Relaxed surfaces of Ti5Li11O16 (P-1)

Miller indices refer to the conventional cell with roughly a = 10.1 Å, b = 5.0 Å, c = 11.8 Å, alpha = 107.2°, beta = 89.8°, gamma = 99.5°. A slab's termination, or an adsorbate's site, needn't be the most stable one. Unless it was free, the lattice is the bulk crystal's, which may come from another functional.

A (1-12) slab (44 Li, 64 O and 20 Ti atoms), relaxed in r2SCAN:
128
Lattice="10.4723 0 0 1.5945 12.9712 0 0 0 21.366" pbc="T T F"
O 5.969 2.572 5.91
O 9.605 3.048 6.043
Li 10.386 1.285 6.056
Li 3.968 1.841 6.098
O 5.071 6.092 6.127
O 9.23 7.301 6.076
O 8.318 10.913 6.141
O 1.939 1.369 6.194
O 2.445 7.825 6.192
Li 4.478 7.949 6.245
Li 1.445 3.348 6.265
Li 9.4 5.037 6.261
Li 3.036 5.856 6.334
Li 7.107 6.632 6.292
Li 6.312 10.795 6.328
O 5.763 12.765 6.299
Li 7.754 12.937 6.277
O 8.025 0.707 6.359
Ti 7.879 2.642 6.404
O 10.669 9.44 6.415
Li 10.273 11.506 6.409
O 3.558 3.801 6.505
Ti 5.512 4.37 6.463
O 7.412 4.621 6.466
O 0.911 5.558 6.475
Ti 11.143 7.525 6.476
O 6.804 8.633 6.45
Ti 8.713 9.188 6.471
Li 2.199 9.742 6.475
O 3.964 10.628 6.453
Ti 3.995 12.614 6.554
O 1.696 12.522 6.798
O 10.287 0.605 7.864
Li 1.732 1.511 8.225
Ti 8.076 0.436 8.251
O 7.915 2.47 8.262
O 1.442 3.501 8.344
O 5.361 4.243 8.326
O 11.104 7.391 8.321
O 4.66 8.391 8.291
Ti 6.576 8.612 8.317
O 8.573 9.091 8.313
Ti 4.206 10.34 8.324
O 6.291 0.167 8.385
Li 9.812 3.079 8.38
Ti 3.426 3.762 8.374
Ti 0.979 5.391 8.363
Li 9.058 7.052 8.431
Li 10.716 9.61 8.445
O 6.132 10.55 8.402
O 3.951 12.355 8.406
Li 5.851 2.167 8.523
Li 7.515 4.756 8.452
O 2.918 5.7 8.462
Li 4.957 6.261 8.493
Li 2.669 7.824 8.453
O 2.321 9.902 8.536
Li 8.134 11.12 8.472
O 10.157 11.577 8.495
Li 1.802 11.856 8.524
Li 5.933 12.851 8.475
O 9.562 5.033 8.562
O 6.998 6.764 8.55
O 3.74 1.903 8.655
O 8.358 0.503 10.242
O 6.694 8.612 10.347
O 4.131 10.342 10.334
Li 6.248 0.237 10.379
Li 7.76 2.526 10.423
Li 1.417 3.519 10.371
O 3.533 3.8 10.402
Li 5.56 4.256 10.425
O 0.899 5.473 10.361
Li 11.023 7.551 10.443
Li 8.735 9.116 10.403
O 10.774 9.676 10.433
Li 6.178 10.618 10.445
O 5.806 2.239 10.512
O 9.74 3.02 10.49
O 7.56 4.826 10.494
Li 2.975 5.768 10.45
Li 4.635 8.324 10.467
Ti 2.239 9.983 10.531
Ti 10.266 11.619 10.522
Li 3.882 12.296 10.522
Ti 4.02 1.971 10.643
Ti 9.488 5.036 10.575
O 5.12 6.286 10.583
Ti 7.117 6.764 10.579
O 9.033 6.984 10.606
O 2.589 7.986 10.575
O 8.332 11.132 10.569
O 1.779 11.876 10.551
O 5.779 12.906 10.633
Li 10.372 0.894 10.672
O 1.809 1.794 11.025
O 1.522 2.847 12.093
Ti 9.696 2.759 12.343
O 9.731 4.745 12.444
Li 1.021 5.637 12.42
Ti 4.98 6.188 12.425
O 6.888 6.742 12.447
Ti 2.55 7.853 12.42
O 2.307 9.819 12.421
O 6.281 10.756 12.431
Ti 8.181 11.006 12.431
O 10.133 11.575 12.39
O 4.069 1.699 12.537
Li 3.421 3.872 12.489
O 3.022 5.937 12.481
Ti 5.813 12.735 12.489
Li 5.937 2.438 12.618
O 7.928 2.611 12.598
Li 7.379 4.581 12.568
Li 6.588 8.744 12.607
Li 10.657 9.522 12.562
Li 4.294 10.338 12.632
Li 1.789 12.024 12.629
O 10.158 1.035 12.704
Li 9.214 7.43 12.651
O 11.247 7.553 12.703
Li 8.126 0.563 12.801
Li 1.721 1.117 12.835
O 5.373 4.464 12.755
O 4.462 8.075 12.82
O 8.622 9.284 12.767
O 4.086 12.327 12.846
O 7.725 12.807 12.977

A (1-12) slab with H added as an adsorbate (1 H, 44 Li, 64 O and 20 Ti atoms, net moment 1 μB), relaxed in r2SCAN with the first 33 atoms held:
129
Lattice="10.4723 0 0 1.5945 12.9712 0 0 0 21.366" pbc="T T F"
O 5.969 2.572 5.91
O 9.605 3.048 6.043
Li 10.386 1.285 6.056
Li 3.968 1.841 6.098
O 5.071 6.092 6.127
O 9.23 7.301 6.076
O 8.318 10.913 6.141
O 1.939 1.369 6.194
O 2.445 7.825 6.192
Li 4.478 7.949 6.245
Li 1.445 3.348 6.265
Li 9.4 5.037 6.261
Li 3.036 5.856 6.334
Li 7.107 6.632 6.292
Li 6.312 10.795 6.328
O 5.763 12.765 6.299
Li 7.754 12.937 6.277
O 8.025 0.707 6.359
Ti 7.879 2.642 6.404
O 10.669 9.44 6.415
Li 10.273 11.506 6.409
O 3.558 3.801 6.505
Ti 5.512 4.37 6.463
O 7.412 4.621 6.466
O 0.911 5.558 6.475
Ti 11.143 7.525 6.476
O 6.804 8.633 6.45
Ti 8.713 9.188 6.471
Li 2.199 9.742 6.475
O 3.964 10.628 6.453
Ti 3.995 12.614 6.554
O 1.696 12.522 6.798
O 10.287 0.605 7.864
Ti 8.041 0.443 8.275
O 7.931 2.476 8.267
O 1.438 3.5 8.338
O 5.349 4.257 8.327
O 11.104 7.391 8.322
O 4.653 8.397 8.287
Ti 6.576 8.623 8.32
O 8.572 9.097 8.313
Ti 4.197 10.326 8.33
O 6.281 0.162 8.384
Li 9.829 3.1 8.373
Ti 3.411 3.784 8.358
Ti 0.955 5.38 8.375
Li 9.057 7.059 8.431
O 6.13 10.556 8.397
O 3.954 12.348 8.387
Li 1.831 1.425 8.507
Li 7.515 4.753 8.457
O 9.56 5.036 8.544
O 2.92 5.699 8.468
Li 4.949 6.257 8.5
O 6.986 6.768 8.534
Li 2.658 7.815 8.463
Li 10.713 9.607 8.463
O 2.311 9.915 8.534
Li 8.14 11.108 8.499
O 10.167 11.597 8.499
Li 5.951 12.818 8.463
O 3.819 1.922 8.576
Li 5.828 2.194 8.575
Li 1.816 11.843 8.565
O 8.355 0.53 10.243
O 6.68 8.612 10.339
O 4.123 10.344 10.33
Li 6.206 0.285 10.416
Li 1.416 3.327 10.383
O 3.417 3.763 10.427
O 0.89 5.462 10.38
Li 8.729 9.111 10.433
Li 6.158 10.667 10.439
O 1.93 1.439 10.512
O 5.741 2.219 10.542
Li 7.743 2.534 10.466
Li 5.525 4.198 10.473
O 7.549 4.822 10.459
Li 2.923 5.735 10.468
Ti 7.099 6.749 10.547
Li 11.023 7.544 10.457
Li 4.629 8.323 10.477
O 10.766 9.694 10.455
Ti 10.282 11.636 10.546
Li 3.844 12.45 10.453
Ti 3.832 1.914 10.572
O 9.856 3.071 10.606
Ti 9.485 5.087 10.607
O 5.11 6.278 10.573
O 9.017 7.013 10.565
O 2.566 7.984 10.575
Ti 2.241 9.992 10.552
O 8.33 11.133 10.578
O 1.762 11.872 10.553
O 5.837 12.833 10.622
Li 10.453 0.958 10.656
Ti 9.738 2.855 12.449
O 9.516 4.915 12.443
Ti 4.99 6.2 12.414
O 6.888 6.745 12.427
Ti 2.539 7.833 12.418
O 2.316 9.811 12.427
Ti 8.18 11.024 12.426
O 10.099 11.622 12.407
O 3.884 1.706 12.493
Li 3.416 3.915 12.538
O 3.044 5.952 12.491
O 6.265 10.763 12.463
Ti 5.789 12.709 12.455
O 10.295 1.13 12.623
Li 1.843 1.371 12.556
Li 5.891 2.439 12.556
Li 7.411 4.627 12.57
Li 1.022 5.497 12.566
Li 9.197 7.358 12.641
Li 6.579 8.743 12.576
Li 10.659 9.519 12.573
Li 4.289 10.307 12.608
Li 2.027 12.152 12.631
Li 8.088 0.598 12.747
O 7.973 2.614 12.681
O 5.367 4.462 12.744
O 11.25 7.541 12.731
O 8.617 9.299 12.746
O 4.474 8.089 12.791
O 4.037 12.355 12.792
O 7.686 12.862 12.931
O 1.277 3.438 13.035
H 1.409 3.363 13.987

A (1-12) slab with H added as an adsorbate (1 H, 44 Li, 64 O and 20 Ti atoms, net moment 1 μB), relaxed in r2SCAN with the first 33 atoms held:
129
Lattice="10.4723 0 0 1.5945 12.9712 0 0 0 21.366" pbc="T T F"
O 5.969 2.572 5.91
O 9.605 3.048 6.043
Li 10.386 1.285 6.056
Li 3.968 1.841 6.098
O 5.071 6.092 6.127
O 9.23 7.301 6.076
O 8.318 10.913 6.141
O 1.939 1.369 6.194
O 2.445 7.825 6.192
Li 4.478 7.949 6.245
Li 1.445 3.348 6.265
Li 9.4 5.037 6.261
Li 3.036 5.856 6.334
Li 7.107 6.632 6.292
Li 6.312 10.795 6.328
O 5.763 12.765 6.299
Li 7.754 12.937 6.277
O 8.025 0.707 6.359
Ti 7.879 2.642 6.404
O 10.669 9.44 6.415
Li 10.273 11.506 6.409
O 3.558 3.801 6.505
Ti 5.512 4.37 6.463
O 7.412 4.621 6.466
O 0.911 5.558 6.475
Ti 11.143 7.525 6.476
O 6.804 8.633 6.45
Ti 8.713 9.188 6.471
Li 2.199 9.742 6.475
O 3.964 10.628 6.453
Ti 3.995 12.614 6.554
O 1.696 12.522 6.798
O 10.287 0.605 7.864
Ti 8.09 0.443 8.264
O 7.924 2.479 8.271
Li 9.844 3.08 8.286
O 1.438 3.497 8.332
Ti 3.406 3.809 8.349
O 5.355 4.242 8.331
O 11.105 7.383 8.324
O 4.658 8.39 8.29
Ti 6.57 8.626 8.314
O 8.574 9.094 8.312
Ti 4.19 10.337 8.32
O 6.303 0.173 8.387
Li 1.73 1.428 8.396
Li 5.808 2.14 8.426
Ti 0.936 5.379 8.372
Li 9.053 7.056 8.427
O 6.135 10.552 8.394
O 3.96 12.334 8.394
Li 5.974 12.764 8.431
Li 7.515 4.731 8.461
O 9.563 5.02 8.54
O 2.928 5.693 8.466
Li 4.964 6.261 8.499
O 6.992 6.763 8.535
Li 2.664 7.817 8.461
Li 10.715 9.604 8.458
O 2.316 9.903 8.536
Li 8.156 11.113 8.481
O 10.162 11.584 8.51
Li 1.789 11.85 8.522
O 3.844 1.912 8.557
O 8.368 0.527 10.253
O 6.687 8.608 10.338
O 4.125 10.341 10.336
Li 6.217 0.239 10.378
Li 1.389 3.361 10.385
O 3.403 3.736 10.404
O 0.893 5.447 10.378
Li 8.737 9.11 10.411
Li 6.167 10.653 10.424
Li 3.832 12.41 10.422
O 1.903 1.435 10.527
Ti 3.689 1.85 10.469
Li 7.813 2.526 10.496
Li 5.507 4.202 10.5
O 7.558 4.807 10.469
Li 2.927 5.744 10.462
Ti 7.106 6.752 10.537
Li 11.027 7.546 10.454
Li 4.629 8.324 10.464
O 10.771 9.684 10.452
Ti 2.246 9.989 10.547
Ti 10.288 11.626 10.537
O 5.743 2.189 10.623
O 9.854 3.06 10.632
Ti 9.484 5.074 10.622
O 5.117 6.27 10.57
O 9.023 7.002 10.56
O 2.573 7.979 10.573
O 8.343 11.13 10.579
O 1.768 11.868 10.557
O 5.829 12.816 10.581
Li 10.402 0.953 10.651
O 4.082 1.757 12.382
Ti 5.001 6.212 12.413
O 6.901 6.747 12.42
Ti 2.545 7.833 12.415
O 2.327 9.816 12.427
O 6.268 10.764 12.43
Ti 8.211 11.012 12.431
O 10.116 11.603 12.407
Ti 5.837 12.681 12.421
Ti 9.736 2.843 12.478
Li 3.467 3.897 12.478
O 9.539 4.919 12.456
Li 1.041 5.494 12.535
O 3.056 5.951 12.481
O 10.263 1.118 12.638
Li 1.755 1.356 12.572
Li 7.428 4.662 12.575
Li 9.207 7.356 12.64
Li 6.6 8.741 12.566
Li 10.668 9.513 12.573
Li 4.306 10.293 12.59
Li 1.995 12.133 12.625
Li 8.139 0.594 12.744
Li 5.952 2.526 12.687
O 7.971 2.634 12.708
O 5.387 4.474 12.749
O 11.258 7.536 12.72
O 4.486 8.092 12.787
O 8.62 9.284 12.757
O 4.089 12.449 12.822
O 1.322 3.398 13.012
O 7.704 12.819 12.968
H 1.455 3.441 13.964

A (1-12) slab (44 Li, 64 O and 20 Ti atoms), relaxed in r2SCAN with the first 33 atoms held:
128
Lattice="10.4723 0 0 1.5945 12.9712 0 0 0 21.366" pbc="T T F"
O 5.969 2.572 5.91
O 9.605 3.048 6.043
Li 10.386 1.285 6.056
Li 3.968 1.841 6.098
O 5.071 6.092 6.127
O 9.23 7.301 6.076
O 8.318 10.913 6.141
O 1.939 1.369 6.194
O 2.445 7.825 6.192
Li 4.478 7.949 6.245
Li 1.445 3.348 6.265
Li 9.4 5.037 6.261
Li 3.036 5.856 6.334
Li 7.107 6.632 6.292
Li 6.312 10.795 6.328
O 5.763 12.765 6.299
Li 7.754 12.937 6.277
O 8.025 0.707 6.359
Ti 7.879 2.642 6.404
O 10.669 9.44 6.415
Li 10.273 11.506 6.409
O 3.558 3.801 6.505
Ti 5.512 4.37 6.463
O 7.412 4.621 6.466
O 0.911 5.558 6.475
Ti 11.143 7.525 6.476
O 6.804 8.633 6.45
Ti 8.713 9.188 6.471
Li 2.199 9.742 6.475
O 3.964 10.628 6.453
Ti 3.995 12.614 6.554
O 1.696 12.522 6.798
O 10.287 0.605 7.864
Ti 8.054 0.445 8.271
O 7.926 2.474 8.263
O 1.446 3.505 8.331
O 5.352 4.259 8.325
O 11.104 7.396 8.319
O 4.653 8.396 8.288
Ti 6.572 8.621 8.32
O 8.571 9.097 8.313
Ti 4.199 10.331 8.33
O 6.29 0.158 8.383
Li 9.832 3.091 8.404
Ti 3.407 3.77 8.36
Ti 0.975 5.375 8.377
Li 9.056 7.063 8.424
O 6.131 10.555 8.398
O 3.961 12.342 8.388
Li 5.96 12.816 8.447
Li 1.82 1.431 8.511
Li 7.496 4.744 8.455
O 9.554 5.038 8.54
O 2.919 5.7 8.469
Li 4.947 6.251 8.502
O 6.982 6.769 8.536
Li 2.657 7.817 8.463
Li 10.711 9.606 8.464
O 2.311 9.913 8.538
Li 8.146 11.11 8.5
O 10.169 11.594 8.507
O 3.836 1.918 8.566
Li 5.843 2.195 8.575
Li 1.804 11.845 8.552
O 8.367 0.532 10.24
O 6.673 8.612 10.342
O 4.124 10.341 10.333
Li 6.205 0.28 10.396
O 3.43 3.752 10.419
O 0.878 5.484 10.367
Li 11.021 7.543 10.448
Li 8.733 9.113 10.435
Li 6.158 10.664 10.444
Li 3.862 12.44 10.44
O 1.951 1.423 10.499
O 5.748 2.208 10.544
Li 7.756 2.513 10.516
Li 5.519 4.185 10.477
O 7.541 4.828 10.461
Li 2.926 5.724 10.469
Li 4.622 8.316 10.47
O 10.768 9.697 10.461
Ti 2.24 9.99 10.547
Ti 10.286 11.647 10.55
Li 10.475 0.95 10.633
Ti 3.828 1.901 10.559
O 9.817 3.081 10.557
Li 1.422 3.34 10.585
Ti 9.471 5.086 10.552
O 5.101 6.27 10.577
Ti 7.089 6.753 10.553
O 9.007 7.014 10.56
O 2.568 7.984 10.576
O 8.337 11.138 10.586
O 1.767 11.872 10.557
O 5.85 12.822 10.627
Ti 9.81 2.907 12.413
O 9.527 4.912 12.433
Ti 4.978 6.178 12.416
O 6.878 6.735 12.431
Ti 2.533 7.834 12.419
O 2.319 9.808 12.43
Ti 8.18 11.019 12.432
O 10.104 11.642 12.419
O 3.902 1.693 12.494
Li 1.009 5.507 12.544
O 3.026 5.936 12.494
O 6.272 10.75 12.468
Ti 5.799 12.717 12.461
O 10.337 1.134 12.613
Li 1.895 1.375 12.571
Li 5.865 2.457 12.575
Li 3.322 3.86 12.602
Li 7.412 4.622 12.579
Li 9.21 7.355 12.637
Li 6.579 8.733 12.589
Li 10.667 9.522 12.577
Li 4.296 10.302 12.603
Li 2.055 12.132 12.63
O 7.992 2.597 12.684
O 1.206 3.344 12.703
O 5.365 4.445 12.742
O 11.242 7.538 12.719
O 8.629 9.295 12.742
Li 7.987 0.609 12.812
O 4.464 8.066 12.796
O 4.049 12.343 12.798
O 7.684 12.847 12.961
